Relaxed point defects in NaYO2 (P63/mmc)

Each is one defect in a periodic cell, named by the atoms that it adds and removes. Nearby atoms may have rearranged, and its site needn't be the most stable one. Unless it was free, the lattice is the bulk crystal's, which may come from another functional.

One O vacancy (Na18O35Y18, charge +2), loosely relaxed in r2SCAN:
71
Lattice="10.1738 0 0 5.0869 8.8108 0 0 0 11.2571" pbc="T T T"
Y 10.174 5.887 0.041
Y 8.491 8.803 0.039
Y 11.859 8.804 0.038
O 1.682 0.986 1.164
O 5.088 0.988 1.209
O 8.495 0.986 1.164
O 3.38 3.906 1.16
O 6.796 3.907 1.161
O 10.175 3.897 1.163
O 8.469 6.846 1.209
O 11.881 6.847 1.207
O 5.089 6.867 1.16
Na 3.438 1.956 2.738
Na 6.74 1.957 2.736
Na 8.455 4.934 2.738
Na 11.894 4.933 2.737
Na 6.808 7.791 2.738
Na 13.543 7.79 2.737
Na 10.177 1.961 2.752
Na 5.086 4.897 2.776
Na 10.177 7.831 2.823
O 3.421 3.931 4.426
O 6.762 3.934 4.425
O 5.095 6.826 4.429
O 1.647 1.012 4.517
O 5.092 0.995 4.493
O 8.536 1.01 4.513
O 10.181 3.853 4.518
O 8.471 6.848 4.494
O 11.888 6.847 4.494
Y 1.829 3.011 5.475
Y 8.352 3.012 5.471
Y 5.09 8.667 5.471
Y 3.397 0.003 5.639
Y 6.787 0.001 5.638
Y 10.178 5.874 5.637
Y 5.093 2.931 5.68
Y 6.794 5.874 5.68
Y 13.565 5.876 5.679
O 3.344 1.983 6.788
O 6.84 1.981 6.788
O 8.49 4.838 6.789
O 11.869 4.839 6.788
O 5.091 4.895 6.801
O 10.179 7.831 6.812
O 6.739 7.866 6.785
O 13.618 7.866 6.786
Na 5.087 0.957 8.507
Na 3.375 3.904 8.467
Na 6.805 3.903 8.467
Na 5.09 6.876 8.468
Na 8.498 6.862 8.509
Na 11.852 6.863 8.508
Na 1.892 0.863 8.566
Na 8.284 0.864 8.564
Na 10.176 4.141 8.566
O 10.174 1.956 9.929
O 3.399 1.932 10.072
O 6.775 1.932 10.07
O 5.087 4.892 10.063
O 8.496 4.911 10.072
O 11.853 4.912 10.073
O 6.806 7.835 10.073
O 10.174 7.829 10.096
O 13.541 7.835 10.071
Y 1.697 2.934 11.226
Y 5.088 2.939 11.239
Y 8.476 2.934 11.227
Y 3.398 5.87 11.24
Y 6.778 5.869 11.24
Y 5.087 8.809 11.228

One Y vacancy (Na18O36Y17, charge -3), loosely relaxed in r2SCAN:
71
Lattice="10.1738 0 0 5.0869 8.8108 0 0 0 11.2571" pbc="T T T"
Y 3.305 0.003 0.001
Y 1.656 2.858 0.001
Y 5.089 2.941 0.014
Y 8.519 2.859 0
Y 6.736 5.948 0.002
O 5.089 0.987 1.16
O 3.398 3.915 1.161
O 6.777 3.912 1.164
O 10.175 3.915 1.221
O 8.477 6.854 1.223
O 11.873 6.854 1.223
O 1.9 1.096 1.313
O 8.273 1.098 1.313
O 5.088 6.616 1.315
Na 10.174 1.831 2.63
Na 6.67 7.898 2.629
Na 13.681 7.899 2.628
Na 8.453 4.88 2.74
Na 11.896 4.88 2.739
Na 10.174 7.863 2.739
Na 3.415 1.971 2.757
Na 6.76 1.972 2.758
Na 5.089 4.868 2.757
O 1.697 0.98 4.483
O 5.088 0.979 4.453
O 8.48 0.981 4.483
O 3.391 3.917 4.452
O 6.786 3.917 4.454
O 10.175 3.928 4.476
O 8.492 6.848 4.477
O 11.859 6.849 4.476
O 5.088 6.854 4.484
Y 0.001 0.002 5.628
Y 3.387 -0.001 5.628
Y 6.789 -0.001 5.627
Y 5.087 2.938 5.629
Y 8.485 2.935 5.628
Y 11.865 2.935 5.627
Y 6.785 5.879 5.627
Y 10.176 5.873 5.625
Y 13.565 5.879 5.627
O 3.401 1.964 6.777
O 6.774 1.965 6.776
O 10.175 1.957 6.778
O 5.088 4.886 6.776
O 8.48 4.895 6.804
O 11.87 4.894 6.805
O 6.781 7.833 6.777
O 10.175 7.832 6.803
O 13.567 7.832 6.775
Na 5.089 0.949 8.513
Na 3.365 3.931 8.515
Na 6.811 3.931 8.514
Na 10.176 3.943 8.503
Na 8.503 6.84 8.501
Na 11.847 6.841 8.501
Na 1.583 0.913 8.634
Na 8.592 0.913 8.632
Na 5.09 6.98 8.627
O 10.173 2.196 9.947
O 6.99 7.712 9.946
O 13.362 7.715 9.945
O 3.394 1.958 10.031
O 6.781 1.959 10.031
O 5.088 4.895 10.029
O 8.484 4.899 10.095
O 11.865 4.897 10.098
O 10.174 7.829 10.096
Y 10.174 5.877 11.243
Y 6.871 0.001 11.256
Y 3.44 5.951 11.254

One Y vacancy (Na18O36Y17, charge -2, atomic moments summing to 0.8 μB), relaxed in r2SCAN:
71
Lattice="10.1738 0 0 5.0869 8.8108 0 0 0 11.2571" pbc="T T T"
Y 3.327 0.001 0.002
Y 1.665 2.881 0.002
Y 6.753 5.929 0
Y 10.175 5.876 0.004
O 5.087 0.985 1.16
O 3.396 3.912 1.16
O 6.778 3.912 1.163
O 10.175 3.912 1.209
O 8.476 6.856 1.211
O 11.875 6.856 1.211
O 1.891 1.092 1.312
O 8.281 1.097 1.314
O 5.09 6.622 1.317
Na 10.174 1.855 2.674
Na 6.692 7.886 2.674
Na 13.659 7.886 2.672
Na 3.416 1.972 2.786
Na 6.756 1.973 2.786
Na 5.087 4.861 2.787
Na 8.456 4.882 2.768
Na 11.895 4.882 2.765
Na 10.175 7.86 2.765
O 1.695 0.979 4.476
O 5.089 0.981 4.45
O 8.481 0.98 4.475
O 3.393 3.917 4.451
O 6.784 3.917 4.451
O 10.175 3.925 4.47
O 11.863 6.85 4.47
O 5.089 6.858 4.474
O 8.487 6.85 4.47
Y 0 0.001 5.628
Y 3.389 0.004 5.628
Y 6.788 0.003 5.628
Y 1.698 2.934 5.628
Y 5.089 2.938 5.634
Y 8.478 2.933 5.628
Y 3.396 5.877 5.627
Y 6.78 5.876 5.628
Y 10.175 5.875 5.621
O 3.401 1.964 6.79
O 6.774 1.963 6.79
O 10.175 1.957 6.781
O 5.087 4.886 6.79
O 8.479 4.896 6.804
O 11.87 4.895 6.805
O 6.783 7.832 6.779
O 10.174 7.832 6.805
O 13.567 7.832 6.78
Na 5.088 0.952 8.492
Na 3.368 3.93 8.492
Na 6.808 3.93 8.491
Na 10.175 3.951 8.468
Na 8.506 6.838 8.47
Na 11.846 6.84 8.472
Na 1.605 0.926 8.582
Na 8.573 0.924 8.584
Na 5.089 6.958 8.582
O 10.174 2.19 9.939
O 6.982 7.715 9.942
O 13.371 7.72 9.945
O 3.387 1.955 10.046
O 6.786 1.956 10.046
O 5.088 4.9 10.048
O 8.486 4.9 10.093
O 11.865 4.898 10.097
O 10.174 7.827 10.097
Y 5.087 2.937 11.254
Y 8.51 2.883 11.256
Y 13.596 5.931 11.256
Y 11.936 8.81 11.255

One interstitial O atom (Na18O37Y18, charge -1, atomic moments summing to 0.8 μB), loosely relaxed in r2SCAN:
73
Lattice="10.1738 0 0 5.0869 8.8108 0 0 0 11.2571" pbc="T T T"
Y 5.082 2.931 0.021
Y 10.169 5.865 0.004
Y 0.013 0.018 0.356
O 5.087 0.958 1.149
O 8.33 1.043 1.133
O 1.851 1.056 1.136
O 10.167 3.917 1.149
O 5.078 6.698 1.131
O 3.376 3.924 1.151
O 6.794 3.921 1.15
O 8.472 6.845 1.151
O 11.868 6.848 1.152
O 10.247 0.142 2.801
Na 3.355 1.93 2.807
Na 6.802 1.927 2.805
Na 10.127 2.281 2.805
Na 5.08 4.917 2.804
Na 8.429 4.884 2.806
Na 11.921 4.894 2.803
Na 6.947 7.666 2.806
Na 13.446 7.73 2.803
Na 10.182 7.874 2.805
O 5.09 0.958 4.457
O 8.333 1.041 4.475
O 1.853 1.053 4.476
O 3.381 3.925 4.456
O 6.794 3.921 4.457
O 10.17 3.916 4.464
O 5.081 6.697 4.475
O 8.473 6.845 4.459
O 11.872 6.848 4.457
Y 0.015 0.014 5.253
Y 5.085 2.927 5.589
Y 10.171 5.868 5.605
Y 3.398 0.009 5.673
Y 6.781 0.006 5.675
Y 1.715 2.928 5.669
Y 8.458 2.925 5.673
Y 3.402 5.868 5.674
Y 6.769 5.863 5.675
O 10.175 1.919 6.735
O 6.754 7.847 6.742
O 13.595 7.846 6.747
O 3.42 1.971 6.836
O 6.753 1.97 6.835
O 5.087 4.856 6.831
O 8.494 4.898 6.83
O 11.849 4.899 6.828
O 10.172 7.803 6.831
Na 1.568 0.901 8.433
Na 8.609 0.895 8.434
Na 5.088 1.036 8.436
Na 3.445 3.886 8.435
Na 6.726 3.884 8.436
Na 10.174 3.961 8.432
Na 8.519 6.823 8.433
Na 11.828 6.825 8.434
Na 5.083 7.01 8.432
O 3.415 1.971 10.033
O 6.752 1.97 10.034
O 5.084 4.859 10.035
O 8.491 4.899 10.034
O 11.846 4.898 10.036
O 10.169 7.802 10.037
O 10.172 1.918 10.127
O 6.748 7.847 10.123
O 13.594 7.846 10.116
Y 3.39 0.007 11.194
Y 6.783 0.003 11.191
Y 1.706 2.929 11.197
Y 8.462 2.926 11.193
Y 3.397 5.869 11.191
Y 6.767 5.865 11.192

One interstitial Y atom (Na18O36Y19, charge +3), loosely relaxed in r2SCAN:
73
Lattice="10.1738 0 0 5.0869 8.8108 0 0 0 11.2571" pbc="T T T"
O 6.781 3.882 1.138
O 10.17 3.888 1.072
O 8.49 6.837 1.141
O 8.493 0.931 1.15
O 5.091 6.831 1.156
O 11.901 6.835 1.156
O 4.982 1.023 1.254
O 1.815 1.07 1.281
O 3.353 3.739 1.276
Na 10.013 1.299 2.771
Y 3.501 1.89 2.788
Na 6.899 2.011 2.785
Na 11.279 3.291 2.776
Na 5.282 4.911 2.786
Na 8.502 4.88 2.786
Na 12.394 5.369 2.799
Na 6.863 7.669 2.783
Na 10.189 7.694 2.784
Na 13.567 7.834 2.785
O 5.002 1.046 4.316
O 1.837 1.088 4.292
O 3.384 3.754 4.284
O 8.516 0.955 4.416
O 6.807 3.909 4.429
O 5.117 6.855 4.415
O 8.516 6.866 4.436
O 11.93 6.859 4.419
O 10.204 3.922 4.493
Y 6.817 0 5.58
Y 8.51 2.938 5.607
Y 3.442 5.894 5.639
Y 6.83 5.863 5.603
Y 10.209 5.872 5.611
Y 5.114 8.793 5.627
Y 1.728 2.943 5.749
Y 5.139 2.95 5.669
Y 8.514 8.788 5.675
O 13.597 7.835 6.743
O 6.802 1.935 6.752
O 10.209 1.924 6.775
O 3.435 1.952 6.804
O 5.105 4.896 6.767
O 8.513 4.894 6.782
O 11.936 4.912 6.78
O 6.806 7.845 6.765
O 10.22 7.853 6.756
Na 1.7 0.919 8.414
Na 5.123 0.957 8.416
Na 8.487 0.955 8.406
Na 3.444 3.935 8.415
Na 6.836 3.916 8.412
Na 10.139 3.935 8.411
Na 5.123 6.833 8.417
Na 8.507 6.803 8.422
Na 11.882 6.856 8.42
O 3.407 1.926 10.025
O 10.18 1.896 10.043
O 8.485 4.87 10.042
O 11.907 4.885 10.047
O 6.774 1.908 10.07
O 5.076 4.872 10.062
O 6.782 7.819 10.063
O 10.193 7.827 10.077
O 13.57 7.809 10.085
Y 1.697 2.913 11.076
Y 5.118 2.924 11.156
Y 8.483 2.913 11.214
Y 6.805 5.84 11.228
Y 10.183 5.847 11.222
Y 3.412 5.868 11.198
Y 5.087 8.765 11.195
Y 8.487 8.763 11.163
Y 11.879 8.787 11.249

One interstitial Y atom (Na18O36Y19, charge +2, atomic moments summing to 0.6 μB), loosely relaxed in r2SCAN:
73
Lattice="10.1738 0 0 5.0869 8.8108 0 0 0 11.2571" pbc="T T T"
O 8.492 0.939 1.148
O 6.792 3.892 1.129
O 10.189 3.894 1.081
O 5.094 6.837 1.145
O 8.495 6.77 1.118
O 11.905 6.845 1.146
O 1.728 1.091 1.219
O 5.059 1.06 1.229
O 3.351 3.794 1.221
Na 10.011 1.308 2.776
Y 3.623 1.799 2.785
Na 6.92 2.025 2.787
Na 11.348 3.246 2.782
Na 5.265 4.888 2.788
Na 8.509 4.87 2.787
Na 12.38 5.367 2.794
Na 6.912 7.692 2.787
Na 10.147 7.655 2.787
Na 13.559 7.845 2.785
O 1.74 1.109 4.346
O 5.067 1.074 4.341
O 8.502 0.954 4.419
O 3.366 3.809 4.351
O 6.804 3.906 4.44
O 5.105 6.851 4.425
O 11.915 6.861 4.426
O 10.202 3.913 4.486
O 8.506 6.784 4.456
Y 6.808 0.002 5.594
Y 8.508 2.931 5.61
Y 3.426 5.885 5.638
Y 6.818 5.858 5.614
Y 10.202 5.86 5.623
Y 5.114 8.805 5.628
Y 8.493 8.766 5.592
Y 1.719 2.932 5.749
Y 5.127 2.951 5.681
O 10.197 7.852 6.744
O 3.428 1.927 6.79
O 6.799 1.941 6.77
O 10.187 1.929 6.803
O 5.094 4.896 6.788
O 8.504 4.878 6.798
O 11.918 4.912 6.806
O 6.805 7.842 6.761
O 13.585 7.835 6.76
Na 1.736 0.907 8.414
Na 5.085 0.941 8.414
Na 8.494 0.972 8.412
Na 3.437 3.941 8.415
Na 6.844 3.915 8.413
Na 10.136 3.928 8.414
Na 5.116 6.839 8.415
Na 8.502 6.836 8.417
Na 11.886 6.854 8.415
O 3.418 1.912 10.034
O 10.176 1.914 10.019
O 5.082 4.882 10.04
O 8.492 4.865 10.029
O 11.907 4.898 10.02
O 6.785 1.926 10.056
O 6.795 7.827 10.065
O 10.186 7.838 10.086
O 13.572 7.819 10.066
Y 1.709 2.915 11.076
Y 5.115 2.937 11.147
Y 8.496 2.916 11.214
Y 6.807 5.846 11.215
Y 10.191 5.848 11.207
Y 3.415 5.872 11.192
Y 5.102 8.788 11.196
Y 8.483 8.753 11.239
Y 11.885 8.798 11.234

O in place of one Na atom (Na17O37Y18, charge -1), loosely relaxed in r2SCAN:
72
Lattice="10.1738 0 0 5.0869 8.8108 0 0 0 11.2571" pbc="T T T"
Y 5.132 2.922 0.003
Y 3.42 5.869 0.004
Y 6.829 5.857 0.031
Y 0.063 0.012 0.071
Y 1.731 2.925 0.063
Y 8.556 2.932 0.135
O 1.893 0.946 1.112
O 5.126 0.952 1.129
O 10.267 4.057 1.122
O 8.537 6.856 1.132
O 11.888 6.86 1.12
O 3.443 3.917 1.184
O 6.822 3.905 1.22
O 5.119 6.859 1.195
O 8.181 0.841 1.272
O 9.482 1.418 1.701
Na 3.322 1.934 2.811
Na 5.095 4.908 2.825
Na 8.569 4.86 2.829
Na 11.81 4.859 2.803
Na 10.19 7.835 2.792
Na 6.738 7.981 2.816
Na 6.763 1.943 2.875
Na 13.578 7.895 2.858
O 3.379 3.929 4.442
O 5.07 6.871 4.447
O 1.742 0.948 4.508
O 8.387 0.947 4.546
O 5.074 0.986 4.473
O 6.762 3.926 4.456
O 10.156 4 4.513
O 8.473 6.864 4.475
O 11.848 6.869 4.476
Y 10.158 0.027 5.588
Y 5.067 2.948 5.638
Y 8.472 2.938 5.583
Y 11.844 2.936 5.568
Y 6.767 5.889 5.626
Y 13.553 5.884 5.625
Y 3.377 0.007 5.655
Y 6.761 0.006 5.684
Y 10.157 5.885 5.664
O 3.375 1.981 6.816
O 6.758 1.988 6.832
O 10.162 1.972 6.794
O 5.07 4.908 6.801
O 8.444 4.901 6.825
O 11.873 4.896 6.809
O 6.756 7.833 6.825
O 13.566 7.824 6.828
O 10.149 7.838 6.852
Na 1.678 1.007 8.435
Na 5.077 1.016 8.413
Na 3.38 3.904 8.446
Na 10.177 3.874 8.448
Na 8.455 6.848 8.419
Na 11.912 6.815 8.412
Na 5.101 6.872 8.448
Na 8.522 1.015 8.466
Na 6.834 3.891 8.472
O 3.439 1.98 10.049
O 11.934 4.879 10.047
O 10.21 7.822 9.965
O 10.187 1.947 10.113
O 6.847 1.968 10.092
O 8.494 4.842 10.103
O 5.135 4.893 10.102
O 6.789 7.819 10.093
O 13.622 7.838 10.086
Y 11.827 8.765 11.128
Y 10.21 5.866 11.194
Y 8.524 8.804 11.199

O in place of one Na atom (Na17O37Y18, charge -3), loosely relaxed in r2SCAN:
72
Lattice="10.1738 0 0 5.0869 8.8108 0 0 0 11.2571" pbc="T T T"
Y 10.168 0.018 0.047
Y 8.486 2.927 0.047
Y 11.85 2.927 0.051
O 1.766 0.933 1.082
O 8.402 0.937 1.084
O 5.082 0.977 1.146
O 3.391 3.917 1.149
O 6.774 3.917 1.149
O 10.168 4.001 1.083
O 5.083 6.849 1.147
O 8.475 6.854 1.145
O 11.865 6.853 1.145
Na 3.365 1.853 2.838
Na 6.81 1.856 2.84
Na 5.088 4.896 2.824
Na 8.581 4.921 2.839
Na 11.769 4.92 2.838
Na 6.852 7.91 2.838
Na 13.487 7.907 2.841
Na 10.176 7.832 2.963
O 10.175 1.958 4.169
O 2.08 0.759 4.431
O 8.097 0.76 4.427
O 3.408 3.925 4.359
O 6.773 3.924 4.361
O 10.177 4.36 4.431
O 5.09 6.842 4.364
O 5.089 0.957 4.519
O 8.502 6.867 4.521
O 11.852 6.867 4.521
Y 10.172 0.129 5.322
Y 8.589 2.873 5.32
Y 11.763 2.876 5.31
Y 5.087 2.925 5.602
Y 6.797 5.878 5.602
Y 13.554 5.877 5.602
Y 10.177 5.912 5.786
Y 8.515 8.795 5.787
Y 11.841 8.796 5.785
O 3.394 2.002 6.823
O 6.781 2.001 6.821
O 10.18 1.961 6.846
O 5.09 4.897 6.775
O 8.446 4.88 6.824
O 11.908 4.876 6.824
O 6.752 7.81 6.821
O 13.603 7.809 6.82
O 10.181 7.835 7.037
Na 1.623 1.027 8.333
Na 8.557 1.027 8.329
Na 10.178 3.83 8.332
Na 3.325 3.879 8.331
Na 6.855 3.878 8.326
Na 5.089 6.937 8.327
Na 5.085 1.045 8.444
Na 8.423 6.822 8.444
Na 11.927 6.819 8.444
O 3.391 1.972 10.068
O 6.77 1.971 10.065
O 10.169 1.958 10.104
O 5.082 4.894 10.082
O 8.458 4.892 10.067
O 11.879 4.89 10.068
O 6.767 7.818 10.068
O 10.173 7.831 10.055
O 13.569 7.817 10.067
Y 5.083 2.943 11.239
Y 3.393 5.867 11.239
Y 6.773 5.868 11.24
Y 10.168 5.88 11.209
Y 8.482 8.806 11.207
Y 11.86 8.81 11.21

O in place of one Na atom (Na17O37Y18, charge -2, atomic moments summing to 0.9 μB), loosely relaxed in r2SCAN:
72
Lattice="10.1738 0 0 5.0869 8.8108 0 0 0 11.2571" pbc="T T T"
Y 10.179 0.021 0.038
Y 8.495 2.934 0.038
Y 11.864 2.934 0.049
O 1.771 0.943 1.095
O 8.411 0.942 1.073
O 5.094 0.979 1.15
O 10.179 4 1.095
O 8.49 6.861 1.143
O 11.873 6.861 1.149
O 3.402 3.922 1.167
O 6.791 3.92 1.161
O 5.094 6.861 1.159
Na 3.37 1.897 2.831
Na 6.848 1.887 2.811
Na 5.101 4.905 2.809
Na 8.602 4.859 2.817
Na 11.805 4.908 2.83
Na 13.538 7.929 2.811
Na 6.811 7.959 2.818
Na 10.191 7.843 2.895
O 9.855 1.765 3.942
O 8.123 0.779 4.448
O 3.405 3.924 4.404
O 6.782 3.918 4.382
O 5.087 6.853 4.384
O 1.974 0.905 4.478
O 5.078 0.957 4.517
O 10.246 4.194 4.478
O 8.499 6.867 4.501
O 11.846 6.858 4.518
Y 10.159 0.078 5.404
Y 8.539 2.885 5.401
Y 11.818 2.907 5.445
Y 5.091 2.927 5.613
Y 6.786 5.874 5.599
Y 13.56 5.881 5.612
Y 10.173 5.893 5.736
Y 8.495 8.802 5.737
Y 11.816 8.781 5.781
O 3.388 2.004 6.823
O 6.795 1.996 6.808
O 10.177 1.961 6.782
O 5.093 4.898 6.778
O 8.45 4.862 6.785
O 11.907 4.87 6.822
O 6.739 7.824 6.785
O 13.604 7.824 6.808
O 10.159 7.825 6.98
Na 1.637 1.02 8.373
Na 8.546 1.02 8.37
Na 10.179 3.846 8.371
Na 3.344 3.889 8.382
Na 6.841 3.886 8.369
Na 8.437 6.83 8.448
Na 5.09 6.918 8.37
Na 5.077 1.036 8.459
Na 11.913 6.817 8.46
O 10.176 7.833 10.037
O 3.401 1.98 10.065
O 6.782 1.979 10.054
O 10.182 1.965 10.089
O 5.092 4.898 10.079
O 8.47 4.897 10.055
O 11.891 4.894 10.065
O 6.779 7.824 10.057
O 13.581 7.823 10.056
Y 3.403 0.003 11.21
Y 6.78 0.002 11.202
Y 5.096 2.944 11.244
Y 3.402 5.878 11.244
Y 6.785 5.874 11.244
Y 10.18 5.883 11.211

O in place of one Y atom (Na18O37Y17, charge +1), loosely relaxed in r2SCAN:
72
Lattice="10.1738 0 0 5.0869 8.8108 0 0 0 11.2571" pbc="T T T"
Y 5.041 2.961 0.025
Y 10.16 5.878 0.04
O 5.334 8.646 0.627
O 1.329 0.574 1.181
O 4.966 0.987 1.169
O 3.336 3.944 1.168
O 10.16 3.89 1.179
O 6.717 4.011 1.166
O 8.447 6.872 1.152
O 11.873 6.87 1.188
O 5.234 7.344 1.205
O 8.235 1.117 1.322
Na 10.029 1.95 2.795
Na 8.456 4.863 2.804
Na 11.898 4.879 2.786
Na 10.186 7.867 2.803
Na 13.499 7.962 2.795
Na 3.532 1.992 2.918
Na 6.754 1.983 2.881
Na 5.126 4.767 2.924
Na 6.902 7.762 2.914
O 1.76 0.962 4.383
O 3.445 3.887 4.446
O 10.193 3.892 4.439
O 5.138 6.81 4.388
O 8.503 6.84 4.445
O 11.904 6.853 4.443
O 5.124 0.977 4.47
O 8.498 0.972 4.457
O 6.807 3.891 4.469
Y 1.724 2.917 5.604
Y 3.427 5.864 5.608
Y 6.814 5.851 5.647
Y 10.21 5.857 5.585
Y 5.12 8.793 5.571
Y 8.517 8.797 5.644
Y 5.12 2.921 5.682
Y 8.514 2.912 5.65
Y 11.912 8.795 5.651
O 3.414 1.942 6.812
O 6.814 1.943 6.828
O 10.225 1.914 6.761
O 5.114 4.886 6.815
O 8.517 4.882 6.799
O 11.905 4.877 6.77
O 6.798 7.828 6.761
O 10.206 7.807 6.8
O 13.63 7.815 6.762
Na 5.131 0.975 8.437
Na 3.382 3.924 8.406
Na 6.801 3.884 8.44
Na 10.17 3.948 8.394
Na 8.535 6.816 8.381
Na 11.844 6.837 8.398
Na 1.6 0.934 8.484
Na 8.609 0.899 8.545
Na 5.077 6.952 8.486
O 10.135 2.209 9.945
O 6.977 7.712 9.866
O 13.321 7.739 9.959
O 3.316 1.958 10.125
O 6.722 1.987 10.088
O 8.462 4.917 10.095
O 11.852 4.902 10.094
O 5.043 4.96 10.132
O 10.148 7.83 10.094
Y 6.818 5.913 11.129
Y 8.463 8.754 11.123
Y 6.804 0.018 11.231
Y 8.472 2.905 11.22
Y 11.775 2.96 11.157
Y 13.492 5.938 11.17

O in place of one Y atom (Na18O37Y17, charge -1), loosely relaxed in r2SCAN:
72
Lattice="10.1738 0 0 5.0869 8.8108 0 0 0 11.2571" pbc="T T T"
Y 5.033 2.947 0.025
Y 10.159 5.856 0.008
O 5.257 8.665 1.141
O 1.509 0.589 1.229
O 4.924 0.984 1.163
O 3.328 3.928 1.164
O 10.163 3.866 1.188
O 6.684 4.017 1.155
O 8.484 6.823 1.153
O 11.877 6.852 1.192
O 5.312 7.153 1.228
O 8.096 1.174 1.333
Na 10.004 1.817 2.711
Na 13.525 8.02 2.738
Na 6.681 2.029 2.822
Na 8.465 4.86 2.753
Na 11.896 4.868 2.752
Na 10.182 7.867 2.759
Na 3.455 1.967 2.861
Na 5.125 4.853 2.861
Na 6.907 7.753 2.873
O 1.767 0.985 4.419
O 3.446 3.915 4.435
O 6.813 3.924 4.445
O 10.209 3.92 4.442
O 5.146 6.828 4.423
O 8.518 6.857 4.446
O 11.911 6.872 4.443
O 5.122 0.99 4.453
O 8.515 0.98 4.456
Y 3.431 0.006 5.642
Y 6.829 0.008 5.629
Y 1.732 2.936 5.607
Y 5.127 2.942 5.645
Y 8.52 2.934 5.617
Y 3.434 5.885 5.608
Y 6.822 5.874 5.648
Y 10.22 5.872 5.585
Y 5.136 8.808 5.588
O 10.223 1.944 6.746
O 6.813 7.842 6.746
O 3.436 1.971 6.795
O 6.821 1.967 6.795
O 5.122 4.892 6.798
O 8.53 4.893 6.789
O 11.912 4.899 6.779
O 10.219 7.827 6.793
O 13.625 7.839 6.756
Na 3.381 3.926 8.43
Na 10.137 3.932 8.435
Na 8.535 6.823 8.397
Na 11.831 6.857 8.426
Na 1.575 0.907 8.542
Na 5.114 0.97 8.454
Na 6.818 3.869 8.451
Na 5.08 6.979 8.541
Na 8.587 0.904 8.579
O 7.008 7.676 9.849
O 10.125 2.209 9.943
O 13.305 7.715 9.946
O 6.705 1.973 10.044
O 3.316 1.943 10.081
O 5.035 4.935 10.085
O 8.485 4.89 10.068
O 11.876 4.871 10.096
O 10.156 7.797 10.079
Y 6.815 5.91 11.109
Y 8.433 8.732 11.116
Y 6.82 0.02 11.248
Y 8.455 2.861 11.248
Y 11.764 2.905 11.158
Y 13.519 5.955 11.167

O in place of one Y atom (Na18O37Y17, charge -3), loosely relaxed in r2SCAN:
72
Lattice="10.1738 0 0 5.0869 8.8108 0 0 0 11.2571" pbc="T T T"
Y 5.067 2.997 0.002
O 5.157 7.519 0.851
O 5.075 1.043 1.149
O 3.368 3.94 1.137
O 6.78 3.942 1.143
O 10.161 3.98 1.197
O 8.451 6.905 1.219
O 11.873 6.912 1.208
O 1.903 1.173 1.295
O 8.246 1.165 1.285
O 4.981 6.225 1.593
Na 10.168 1.808 2.563
Na 13.656 7.943 2.621
Na 8.452 4.894 2.713
Na 11.925 4.917 2.697
Na 10.174 7.898 2.713
Na 6.732 7.968 2.653
Na 3.404 1.981 2.752
Na 6.766 1.968 2.752
Na 5.11 4.596 2.878
O 1.718 0.962 4.462
O 5.108 0.975 4.452
O 8.495 0.964 4.462
O 3.427 3.895 4.451
O 6.785 3.894 4.457
O 10.188 3.922 4.46
O 8.5 6.842 4.458
O 11.886 6.841 4.454
O 5.109 6.853 4.493
Y 1.71 2.924 5.597
Y 8.502 2.919 5.605
Y 3.42 5.875 5.614
Y 6.793 5.878 5.619
Y 10.193 5.867 5.595
Y 5.105 8.801 5.611
Y 8.49 8.801 5.617
Y 11.896 8.799 5.614
Y 5.101 2.916 5.665
O 3.404 1.946 6.778
O 6.804 1.945 6.776
O 10.196 1.952 6.751
O 5.106 4.871 6.781
O 8.498 4.883 6.778
O 11.887 4.885 6.774
O 6.8 7.832 6.755
O 10.192 7.819 6.783
O 13.585 7.827 6.751
Na 5.08 0.979 8.527
Na 3.359 3.981 8.501
Na 6.808 3.994 8.52
Na 10.175 3.98 8.463
Na 8.511 6.871 8.475
Na 11.811 6.876 8.457
Na 1.605 0.959 8.586
Na 8.56 0.957 8.592
Na 5.092 7.054 8.623
O 10.159 2.259 9.915
O 7.029 7.759 9.887
O 13.289 7.772 9.877
O 3.383 2.019 10.004
O 6.762 2.022 10.01
O 5.071 4.979 10.032
O 8.455 4.977 10.091
O 11.866 4.972 10.081
O 10.153 7.88 10.084
Y 3.28 0.059 11.231
Y 6.853 0.055 11.229
Y 8.51 2.915 11.238
Y 11.813 2.915 11.237
Y 10.159 5.938 11.236
Y 6.724 6.012 11.247
Y 13.576 6.023 11.207

O in place of one Y atom (Na18O37Y17, charge -5), loosely relaxed in r2SCAN:
72
Lattice="10.1738 0 0 5.0869 8.8108 0 0 0 11.2571" pbc="T T T"
Y 4.843 3.062 0.022
Y 2.854 0.108 0.26
Y 6.402 6.252 0.258
O 3.131 4.038 0.95
O 9.968 4.018 1.113
O 11.66 6.945 1.103
O 4.927 1.087 1.205
O 8.124 1.174 1.214
O 6.598 3.967 1.209
O 8.499 6.825 1.349
O 6.167 8.159 1.292
O 1.963 1.727 1.366
O 4.555 6.194 1.365
Na 14.115 8.045 2.206
Na 10.226 1.484 2.29
Na 11.889 4.902 2.577
Na 6.683 2.001 2.688
Na 8.486 4.829 2.692
Na 10.234 7.852 2.686
Na 3.474 2.019 2.837
Na 5.11 4.782 2.856
Na 7.107 7.664 3.092
O 8.692 0.884 4.441
O 3.607 3.809 4.44
O 1.945 0.856 4.514
O 5.259 0.896 4.465
O 6.957 3.84 4.468
O 10.362 3.869 4.46
O 5.339 6.732 4.513
O 12.018 6.743 4.459
O 8.651 6.777 4.534
Y 1.869 2.843 5.572
Y 8.673 2.837 5.559
Y 3.574 5.802 5.567
Y 10.354 5.79 5.606
Y 5.28 8.72 5.585
Y 12.073 8.719 5.551
Y 5.287 2.838 5.662
Y 6.962 5.775 5.708
Y 8.674 8.736 5.706
O 6.999 1.85 6.712
O 10.366 1.87 6.705
O 12.07 4.799 6.726
O 13.756 7.74 6.702
O 3.583 1.907 6.778
O 5.243 4.782 6.773
O 8.672 4.786 6.766
O 6.962 7.752 6.78
O 10.385 7.751 6.764
Na 3.316 3.938 8.458
Na 10.025 4.021 8.487
Na 11.695 6.916 8.487
Na 8.398 1.001 8.617
Na 8.352 6.916 8.621
Na 1.447 0.95 8.676
Na 4.84 0.995 8.664
Na 6.63 4.096 8.66
Na 4.961 7.063 8.677
O 9.919 2.259 9.859
O 11.611 5.028 9.906
O 6.805 7.795 9.899
O 13.168 7.87 9.872
O 3.176 2.043 9.964
O 6.542 2.074 9.993
O 4.884 5 9.956
O 8.261 5.004 10.05
O 9.959 7.936 10.055
Y 11.627 3.043 11.108
Y 13.337 5.99 11.105
Y 6.627 0.092 11.217
Y 8.302 3 11.208
Y 9.917 5.999 11.184
